Relaxed structures: R-3m Bi(01-12) on R-3m Ba3V2O8(0001)

4 cells of Bi(01-12) on 3 of Ba3V2O8(0001), with [4-1-3-1] along [10-10]; the film is strained by +3.9% and −4.7% in the plane and −0.1% along its normal. The learned potential PET-MAD placed the film on the substrate, for up to three pairs of terminations. DFT then relaxed up to 6 Å on each side of the interface, with the rest of the substrate held and the rest of the film rigid, and the same atoms of each slab alone.

The interface (Ba27Bi32O72V18), relaxed in r2SCAN+rVV10:
149
Lattice="0 9.9606 0 -8.6261 -4.9803 0 0 0 46.08" pbc="T T F"
Ba -5.745 -0.002 6.983
Ba -8.62 4.979 6.983
Ba -2.87 4.979 6.983
O -7.123 -2.504 7.445
O -2.897 0.064 7.432
O -7.234 2.442 7.442
O -1.483 2.442 7.442
O -4.248 2.477 7.445
O -5.773 5.044 7.432
O -0.022 5.044 7.432
O -4.359 7.423 7.442
O -1.373 7.457 7.445
V -2.875 1.658 8.033
V -5.75 6.638 8.033
V 0.001 6.638 8.033
O -5.752 -0.006 9.45
O -2.876 4.974 9.45
O -0.001 9.954 9.45
Ba -8.625 -1.654 9.523
Ba -2.874 -1.654 9.523
Ba -5.75 3.327 9.523
O -8.625 1.642 9.745
O -2.874 1.642 9.745
O -5.749 6.622 9.745
V -5.751 0 11.16
V 0 0 11.16
V -2.876 4.98 11.16
O -7.15 -0.808 11.727
O -4.352 -0.808 11.727
O -1.399 -0.808 11.727
O -5.751 1.616 11.727
O 0 1.615 11.727
O -7.227 4.173 11.727
O -4.274 4.173 11.727
O -1.476 4.173 11.727
O -2.875 6.596 11.727
Ba -5.751 -3.32 12.301
Ba -2.875 1.66 12.301
Ba 0 6.64 12.301
Ba -2.875 -1.66 13.933
Ba -5.751 3.32 13.933
Ba 0 3.32 13.933
O -7.227 -4.173 14.507
O -5.751 -1.615 14.507
O -7.15 0.808 14.507
O -4.352 0.808 14.507
O -1.399 0.808 14.507
O -2.875 3.365 14.507
O -4.274 5.788 14.507
O -1.476 5.788 14.507
O 0 8.345 14.507
V -5.751 0 15.09
V 0 0 15.09
V -2.875 4.98 15.09
O -2.875 -1.66 16.535
O -5.751 3.32 16.535
O 0 3.32 16.535
Ba -5.751 -3.32 16.665
Ba -2.875 1.66 16.665
Ba 0 6.64 16.665
O -5.751 0 16.794
O 0 0 16.794
O -2.875 4.98 16.794
V -2.875 -1.66 18.239
V -5.751 3.32 18.239
V 0 3.32 18.239
O -7.227 -2.468 18.822
O -4.274 -2.468 18.822
O -2.875 -0.045 18.822
O -7.15 2.512 18.822
O -4.352 2.512 18.822
O -1.399 2.512 18.822
O -5.751 4.936 18.822
O 0 4.936 18.822
O -1.476 7.493 18.822
Ba -5.751 0 19.396
Ba 0 0 19.396
Ba -2.875 4.98 19.396
Ba -5.751 -3.32 21.028
Ba -2.875 1.66 21.028
Ba 0 6.64 21.028
O -7.227 -0.852 21.602
O -4.274 -0.852 21.602
O -1.476 -0.852 21.602
O -5.751 1.705 21.602
O 0 1.705 21.602
O -7.15 4.128 21.602
O -4.352 4.128 21.602
O -1.399 4.128 21.602
O -2.875 6.685 21.602
V -2.876 -1.66 22.167
V -5.751 3.32 22.167
V 0 3.32 22.168
O -5.77 -3.297 23.619
O -2.918 1.671 23.616
O -0.063 6.656 23.617
Ba -5.726 -0.022 23.804
Ba -8.604 4.976 23.805
Ba -2.859 4.986 23.802
O -2.895 -1.653 23.874
O -5.771 3.329 23.873
O -0.015 3.324 23.874
V -5.752 -3.316 25.332
V -2.882 1.662 25.325
V -0.007 6.643 25.326
O -7.149 -4.089 25.928
O -5.705 -1.721 25.937
O -7.254 0.832 25.887
O -1.508 0.831 25.899
O -4.274 0.889 25.941
O -8.587 3.258 25.931
O -2.838 3.259 25.933
O -4.378 5.807 25.91
O -1.394 5.865 25.954
Ba -2.876 -1.658 26.341
Ba -5.747 3.321 26.335
Ba -0.022 3.334 26.344
Bi -3.034 4.932 29.247
Bi -5.199 1.123 29.394
Bi -0.822 8.703 29.449
Bi -2.326 2.002 29.452
Bi -0.148 5.782 29.473
Bi -7.335 -2.567 29.6
Bi -4.484 -1.762 29.642
Bi -6.594 4.529 29.673
Bi -3.294 5.08 32.387
Bi -5.517 1.341 32.488
Bi -1.193 8.874 32.525
Bi -7.741 -2.323 32.62
Bi -8.465 0.612 32.574
Bi -2.026 1.834 32.563
Bi -4.077 -1.962 32.67
Bi -6.202 4.274 32.687
Bi -7.4 -2.515 35.988
Bi -4.48 -1.713 36.021
Bi -5.244 1.221 35.988
Bi -2.323 2.022 36.021
Bi -6.636 4.513 36.021
Bi -3.087 4.956 35.988
Bi -0.167 5.758 36.021
Bi -0.931 8.691 35.988
Bi -7.703 -2.342 39.038
Bi -5.546 1.393 39.038
Bi -3.39 5.128 39.038
Bi -1.233 8.864 39.038
Bi -4.122 -1.92 39.1
Bi -8.435 0.57 39.1
Bi -1.966 1.815 39.1
Bi -6.279 4.306 39.1

The strained slab of R-3m Bi(01-12) alone (Bi32), relaxed in r2SCAN+rVV10:
32
Lattice="0 9.9606 0 -8.6261 -4.9803 0 0 0 23.04" pbc="T T F"
Bi -7.431 -2.489 6.707
Bi -5.275 1.246 6.707
Bi -3.118 4.981 6.707
Bi -0.962 8.717 6.707
Bi -4.553 -1.661 6.786
Bi -2.396 2.074 6.786
Bi -6.71 4.565 6.786
Bi -0.24 5.81 6.786
Bi -7.766 -2.296 9.791
Bi -5.61 1.439 9.791
Bi -3.453 5.175 9.791
Bi -1.297 8.91 9.791
Bi -4.208 -1.86 9.863
Bi -8.521 0.63 9.863
Bi -2.051 1.875 9.863
Bi -6.365 4.366 9.863
Bi -7.432 -2.456 13.222
Bi -5.275 1.279 13.222
Bi -3.119 5.014 13.222
Bi -0.962 8.75 13.222
Bi -4.511 -1.654 13.254
Bi -2.354 2.081 13.254
Bi -6.668 4.571 13.254
Bi -0.198 5.816 13.254
Bi -7.734 -2.283 16.271
Bi -4.154 -1.861 16.334
Bi -8.467 0.629 16.334
Bi -5.578 1.452 16.271
Bi -1.997 1.874 16.334
Bi -6.31 4.364 16.334
Bi -3.421 5.187 16.271
Bi -1.265 8.922 16.271
